Relaxed structures from a DFT study of these cases:
- Al vacancy in RuAl (Pm-3m)
- Ru on Al's site in RuAl (Pm-3m)
- Al on Ru's site paired with interstitial Ru in RuAl (Pm-3m)
- interstitial Al in RuAl (Pm-3m)
- Ru vacancy in RuAl (Pm-3m)
- Al on Ru's site in RuAl (Pm-3m)

They can include metastable forms and reference structures, such as a clean host or a free molecule. Learned potentials proposed many of the starting structures, and made any amorphous part.

A periodic cell (Al55Ru53), relaxed in r2SCAN:
108
Lattice="8.9491 8.9491 0 8.9491 0 8.9491 8.9491 -8.9491 0" pbc="T T T"
Ru 5.962 -5.963 0
Ru 2.987 -2.988 0
Ru 5.973 -2.978 0
Ru 8.95 -2.992 -0.001
Ru 11.926 -2.978 0
Al 0 -0.001 -0.001
Ru 2.88 -0.002 0
Ru 5.959 -0.001 0
Ru 8.95 -0.001 -0.001
Ru 11.941 -0.001 -0.001
Ru 15.02 -0.001 0
Ru 2.988 2.986 0
Ru 5.973 2.976 0
Ru 8.95 2.99 0
Ru 11.926 2.976 0
Ru 5.962 5.961 0
Ru 8.95 6.068 -0.001
Al 7.464 -4.486 1.486
Al 10.436 -4.486 1.486
Al 13.424 -4.476 1.482
Al 4.464 -1.488 1.486
Al 7.463 -1.487 1.486
Al 10.436 -1.487 1.486
Al 13.435 -1.487 1.486
Al 4.464 1.485 1.486
Al 7.463 1.485 1.486
Al 10.436 1.485 1.486
Al 13.435 1.485 1.486
Al 7.463 4.484 1.486
Al 10.436 4.484 1.486
Al 13.424 4.474 1.482
Al 10.519 -7.381 1.569
Al 16.33 -1.571 1.569
Al 16.329 1.569 1.569
Al 10.518 7.379 1.569
Ru 17.898 -0.001 2.879
Ru 8.95 -5.963 2.987
Ru 11.956 -5.943 3.006
Ru 5.972 -2.979 2.977
Ru 8.95 -2.978 2.976
Ru 11.927 -2.979 2.977
Ru 14.892 -3.008 3.006
Ru 2.988 -0.001 2.987
Ru 5.973 -0.001 2.976
Ru 8.95 -0.001 2.991
Ru 11.927 -0.001 2.976
Ru 14.912 -0.001 2.986
Ru 5.971 2.977 2.977
Ru 8.95 2.976 2.977
Ru 11.927 2.977 2.977
Ru 14.892 3.006 3.006
Ru 11.956 5.941 3.007
Ru 8.949 5.961 2.987
Al 13.424 -7.468 4.474
Al 10.432 -4.475 4.474
Al 13.424 -4.475 4.474
Al 16.416 -4.476 4.474
Al 7.463 -1.488 4.485
Al 10.436 -1.487 4.485
Al 13.424 -1.484 4.474
Al 16.412 -1.488 4.463
Al 19.385 -1.487 4.463
Al 7.463 1.486 4.485
Al 10.436 1.485 4.485
Al 13.424 1.481 4.474
Al 16.412 1.486 4.463
Al 19.385 1.485 4.463
Al 10.432 4.473 4.474
Al 13.424 4.474 4.474
Al 16.416 4.474 4.474
Al 13.424 7.465 4.474
Ru 14.891 -5.943 5.941
Ru 11.957 -3.008 5.942
Ru 11.957 3.006 5.942
Ru 14.892 5.941 5.942
Ru 8.949 -2.988 5.962
Ru 14.921 -2.979 5.971
Ru 17.899 -2.978 5.972
Ru 20.876 -2.979 5.971
Ru 5.962 -0.001 5.961
Ru 11.937 -0.001 5.961
Ru 14.922 -0.001 5.972
Ru 17.899 -0.001 5.958
Ru 20.875 -0.001 5.972
Ru 8.95 2.986 5.962
Ru 14.921 2.977 5.971
Ru 17.899 2.976 5.972
Ru 20.876 2.977 5.971
Ru 8.949 -0.001 6.069
Al 16.328 -7.381 7.379
Al 10.519 -1.57 7.379
Al 10.519 1.568 7.379
Al 16.329 7.379 7.379
Al 13.424 -4.475 7.466
Al 16.412 -4.487 7.462
Al 19.385 -4.487 7.462
Al 13.413 -1.487 7.462
Al 16.412 -1.487 7.462
Al 19.385 -1.487 7.462
Al 22.384 -1.487 7.463
Al 13.413 1.485 7.462
Al 16.412 1.485 7.463
Al 19.385 1.485 7.462
Al 22.384 1.485 7.462
Al 13.424 4.473 7.466
Al 16.412 4.484 7.462
Al 19.385 4.484 7.462
Ru 17.899 -6.071 8.948

A periodic cell (Al53Ru55), relaxed in r2SCAN:
108
Lattice="8.9491 8.9491 0 8.9491 0 8.9491 8.9491 -8.9491 0" pbc="T T T"
Ru 5.966 -2.983 0
Ru 8.949 0 -0.001
Ru 11.932 0 -0.001
Ru 8.949 2.983 -0.001
Ru 11.932 2.983 0
Ru 5.966 5.966 0
Ru 10.438 -7.461 1.49
Al 7.451 -4.467 1.491
Al 10.441 -4.474 1.491
Al 13.43 -4.468 1.491
Al 4.482 -1.498 1.491
Al 7.458 -1.49 1.491
Al 10.441 -1.495 1.491
Al 13.423 -1.49 1.491
Al 16.399 -1.499 1.491
Al 4.475 1.493 1.491
Al 7.454 1.492 1.491
Al 10.44 1.492 1.491
Al 13.428 1.492 1.491
Al 16.406 1.493 1.491
Al 7.459 4.474 1.491
Al 10.44 4.479 1.491
Al 13.422 4.474 1.491
Al 10.441 7.457 1.491
Ru 11.938 -5.96 2.988
Ru 14.906 -5.964 2.984
Ru 5.966 -2.983 2.982
Ru 8.948 -2.993 2.984
Ru 11.934 -2.992 2.984
Ru 14.915 -2.983 2.982
Ru 17.897 -2.972 2.984
Ru 5.956 -0.001 2.984
Ru 8.949 0 2.982
Ru 11.932 0 2.982
Ru 14.926 -0.001 2.984
Ru 17.892 -0.006 2.989
Ru 8.949 2.983 2.982
Ru 11.932 2.983 2.982
Ru 14.925 2.985 2.984
Ru 17.892 2.99 2.989
Ru 11.934 5.976 2.984
Ru 11.939 8.943 2.989
Al 13.43 -7.457 4.481
Al 10.441 -4.468 4.481
Al 13.438 -4.46 4.489
Al 16.41 -4.478 4.471
Al 7.461 -1.488 4.471
Al 10.44 -1.49 4.473
Al 13.42 -1.488 4.471
Al 16.391 -1.507 4.49
Al 19.39 -1.499 4.481
Al 7.459 1.492 4.473
Al 10.44 1.492 4.478
Al 13.423 1.491 4.473
Al 16.399 1.492 4.481
Al 19.39 1.493 4.475
Al 10.44 4.474 4.473
Al 13.42 4.471 4.47
Al 16.392 4.49 4.489
Al 13.439 7.443 4.489
Ru 11.934 -5.964 5.956
Ru 14.915 -5.966 5.965
Ru 17.897 -5.964 5.975
Ru 8.95 -2.983 5.965
Ru 11.931 -2.983 5.965
Ru 14.915 -2.983 5.965
Ru 17.899 -2.983 5.966
Ru 5.966 0.001 5.965
Ru 8.947 -0.001 5.976
Ru 11.934 -0.001 5.976
Ru 14.915 0.001 5.965
Ru 17.897 -0.001 5.955
Ru 20.883 -0.001 5.956
Ru 11.934 2.985 5.975
Ru 14.915 2.983 5.966
Ru 17.897 2.985 5.956
Ru 11.931 5.966 5.966
Ru 14.915 5.966 5.965
Al 16.399 -7.457 7.45
Al 16.392 -4.459 7.442
Al 10.441 -1.499 7.449
Al 13.439 -1.507 7.442
Al 13.438 4.49 7.443
Al 16.39 7.441 7.441
Al 13.42 -4.477 7.46
Al 19.39 -4.467 7.45
Al 16.41 -1.488 7.46
Al 19.389 -1.49 7.458
Al 22.37 -1.488 7.46
Al 10.441 1.492 7.457
Al 13.43 1.492 7.45
Al 16.408 1.491 7.458
Al 19.389 1.492 7.453
Al 22.372 1.491 7.458
Al 16.41 4.472 7.46
Al 19.39 4.474 7.458
Ru 14.925 -5.964 8.947
Ru 17.892 -5.959 8.942
Ru 11.934 -2.973 8.947
Ru 17.897 -2.993 8.947
Ru 20.883 -2.992 8.947
Ru 11.939 -0.006 8.942
Ru 14.905 -0.001 8.947
Ru 23.875 -0.001 8.947
Ru 11.938 2.99 8.942
Ru 14.906 2.985 8.947
Ru 17.897 5.977 8.947
Ru 17.891 8.943 8.941
